Relaxed structures: LaAl0.75Sc0.25O3/LaAlO3 on LaAlO3(001)

Each layer is strained to the substrate's lattice, and an alloy is one ordered cell. In a superlattice, the layers' middles were held while the interfaces relaxed.

Bulk LaAl0.75Sc0.25O3, strained in its (001) plane, started from a⁻a⁻c⁺ tilts (LaAl0.75Sc0.25O3), relaxed in r2SCAN:
{"group": "P-1", "cell": {"a": 5.363, "b": 5.363, "c": 7.838, "alpha": 90.0, "beta": 90.33, "gamma": 90.0}, "sites": [["Al", "1a", 0, 0, 0], ["Al", "1b", 0, 0, 0.5], ["Al", "1e", 0.5, 0.5, 0], ["La", "2i", 0.0013, 0.501, 0.2431], ["La", "2i", 0.4975, 0.0003, 0.7568], ["O", "2i", 0.0018, 0.0287, 0.7538], ["O", "2i", 0.1854, 0.7092, 0.5138], ["O", "2i", 0.2272, 0.2715, 0.014], ["O", "2i", 0.2715, 0.7729, 0.9873], ["O", "2i", 0.2911, 0.185, 0.4869], ["O", "2i", 0.4985, 0.4731, 0.7624], ["Sc", "1h", 0.5, 0.5, 0.5]]}

Bulk LaAl0.75Sc0.25O3, strained in its (001) plane, started from a⁻a⁻c⁻ tilts (LaAl0.75Sc0.25O3), relaxed in r2SCAN:
{"group": "P-1", "cell": {"a": 5.363, "b": 5.363, "c": 7.839, "alpha": 90.18, "beta": 90.25, "gamma": 90.0}, "sites": [["Al", "1a", 0, 0, 0], ["Al", "1b", 0, 0, 0.5], ["Al", "1e", 0.5, 0.5, 0], ["La", "2i", 0.0006, 0.5003, 0.2441], ["La", "2i", 0.4974, 0.9988, 0.7579], ["O", "2i", 0.0198, 0.9783, 0.7538], ["O", "2i", 0.1848, 0.2913, 0.5025], ["O", "2i", 0.2274, 0.7288, 0.0192], ["O", "2i", 0.2718, 0.2268, 0.999], ["O", "2i", 0.2905, 0.8144, 0.4809], ["O", "2i", 0.4814, 0.5203, 0.7623], ["Sc", "1h", 0.5, 0.5, 0.5]]}

A superlattice of the two layers (21 Al, 24 La, 72 O and 3 Sc atoms), relaxed in r2SCAN:
120
Lattice="5.363 0 0 0 5.363 0 0.0014 0.1256 46.1743" pbc="T T T"
Al 0 0.009 0.015
O 4.12 1.445 0.12
O 3.93 4.129 0.125
O 0.167 0.028 1.933
La 2.679 0.009 1.907
La 0.002 2.685 1.909
O 2.523 2.697 1.864
O 3.808 1.024 3.805
O 4.37 3.832 3.813
Al 0.002 0.028 3.922
Sc 2.681 2.71 3.918
O 0.994 1.589 4.028
O 1.559 4.397 4.035
La 2.688 0.045 5.934
O 5.206 0.026 5.909
La 5.361 2.732 5.933
O 2.829 2.725 5.976
O 1.457 1.263 7.728
O 1.218 3.952 7.739
Al 0.001 0.046 7.838
Al 2.682 2.727 7.838
O 4.146 1.502 7.938
O 3.907 4.191 7.948
La 2.677 0.05 9.744
La 0.002 2.725 9.744
O 2.538 2.73 9.701
O 0.154 0.067 9.768
O 3.804 1.062 11.65
O 4.372 3.87 11.655
Al 0.001 0.068 11.757
Sc 2.682 2.75 11.757
O 0.993 1.63 11.86
O 1.56 4.438 11.865
O 5.21 0.07 13.747
La 2.688 0.087 13.771
O 2.827 2.77 13.814
La 5.362 2.775 13.771
O 1.452 1.311 15.557
O 1.223 4 15.567
Al 0.002 0.088 15.669
Al 2.681 2.77 15.669
O 4.14 1.538 15.771
O 3.914 4.228 15.781
O 2.531 2.772 17.525
O 0.163 0.108 17.592
La 2.676 0.087 17.566
La 0.003 2.763 17.567
O 3.807 1.103 19.455
O 4.367 3.911 19.462
Al 5.362 0.107 19.571
Sc 2.683 2.788 19.575
O 0.997 1.663 19.684
O 1.554 4.47 19.692
La 2.685 0.129 21.581
O 5.191 0.105 21.552
O 2.848 2.798 21.623
La 5.362 2.816 21.578
O 1.42 1.381 23.349
O 1.258 4.065 23.353
Al 0.001 0.125 23.464
Al 2.681 2.806 23.49
O 4.108 1.545 23.594
O 3.941 4.231 23.599
O 0.179 0.124 25.362
La 2.683 0.133 25.365
O 2.507 2.802 25.365
La 5.362 2.814 25.364
O 3.988 1.433 27.122
O 4.059 4.114 27.121
Al 5.362 0.129 27.249
Al 2.685 2.81 27.253
O 1.306 1.505 27.381
O 1.379 4.186 27.379
La 2.68 0.134 29.138
O 5.178 0.124 29.138
La 0.005 2.815 29.138
O 2.869 2.806 29.139
O 1.34 1.468 30.887
O 1.344 4.15 30.887
Al 0.001 0.126 31.024
Al 2.683 2.807 31.024
O 4.022 1.464 31.161
O 4.026 4.146 31.161
O 0.191 0.126 32.918
La 2.687 0.125 32.918
O 2.494 2.807 32.918
La 5.36 2.806 32.918
O 4.022 1.464 34.675
O 4.026 4.146 34.675
Al 0.001 0.126 34.812
Al 2.683 2.807 34.812
O 1.34 1.468 34.948
O 1.344 4.15 34.948
La 2.678 0.127 36.705
O 5.175 0.125 36.705
La 0.006 2.808 36.705
O 2.872 2.807 36.705
O 1.372 1.437 38.466
O 1.312 4.119 38.467
Al 5.363 0.126 38.6
Al 2.685 2.807 38.599
O 4.053 1.496 38.731
O 3.994 4.178 38.732
O 0.18 0.131 40.494
La 2.686 0.122 40.493
O 2.504 2.81 40.493
La 5.361 2.804 40.492
O 3.961 1.408 42.265
O 4.086 4.088 42.262
Al 0.003 0.128 42.389
Al 2.681 2.81 42.386
O 1.281 1.532 42.513
O 1.405 4.213 42.51
La 2.683 0.127 44.282
O 5.195 0.132 44.284
La 0.004 2.808 44.282
O 2.851 2.819 44.282
O 1.438 1.378 46.06
O 1.244 4.064 46.065
Al 2.685 2.817 46.164
